Crystal record: CaInAsS (R3m)

This crystal was built from CdInAsS (R3m; itself a constructed crystal) by replacing Cd by Ca.

How was it computed?
Structure relaxed by PBEsol in the program VASP. Also run on that structure: the hybrid B1WC (VASP). Relaxed separately: the hybrid HSE06 (VASP) and the machine-learned potential PET-MAD-S 1.6.

Computing times, on virtual CPUs of a shared AMD EPYC server
Method | k-points | One run
PBEsol (VASP) | 8×8×8 | 90 s on 1 CPU
B1WC (VASP) | 4×4×4 | 2.3 min on 8 CPUs
HSE06 (VASP) | 4×4×4 | 2.3 min on 16 CPUs
PET-MAD-S 1.6 | n/a | under 1 s on 1 CPU
One run is the wall time to compute the 4-atom cell from scratch, at fixed geometry with those k-points, plus any analysis of its bands, orbitals and charges, which differs between methods. Semilocal runs correct the energies, forces and stresses of HSE06 (VASP) for a coarse k-mesh, and a single run's time leaves them out.

The formation energy's elemental references include the S8 molecule. B1WC is a global hybrid on the Wu-Cohen GGA, made for ferroelectric oxides. The HSE06 k-mesh is coarse, which can put its gap about 0.1 eV off.

Where are the atoms?
{"space_group": "R3m (No. 160, hexagonal axes)", "abc_angstrom": [4.346, 4.346, 21.695], "angles": [90, 90, 120], "sites": [["S", "3a", 0, 0, 0.6218], ["As", "3a", 0, 0, 0.1311], ["Ca", "3a", 0, 0, 0.9968], ["In", "3a", 0, 0, 0.5035]]}

Ca has 1 As at 2.91 and 3 S at 2.67 Å; In has 3 As at 2.65 and 1 S at 2.57 Å.

What does the calculation predict?
Band gap (eV): PBEsol gives 0.53, HSE06 gives 1.21, B1WC gives 1.35
Formation energy (eV/atom): PBEsol gives −0.947, HSE06 gives −1.103, PET-MAD-S 1.6 gives −1.173
Volume per atom (Å³): PBEsol gives 29.58, HSE06 gives 30.11, PET-MAD-S 1.6 gives 29.97
Bulk modulus (GPa): PBEsol gives 46
Harmonic-mean electron mass (m_e): PBEsol gives 0.060, HSE06 gives 0.094
Shear modulus (GPa): PBEsol gives 6

In PBEsol the gap is nearly direct; the valence edge is mainly As p; the conduction edge is mainly In s and As s.

What is known of its stability?
At 0 K, PBEsol finds no imaginary vibration at the zone centre, though PET-MAD-S 1.6 finds a vibration that is very soft or unstable.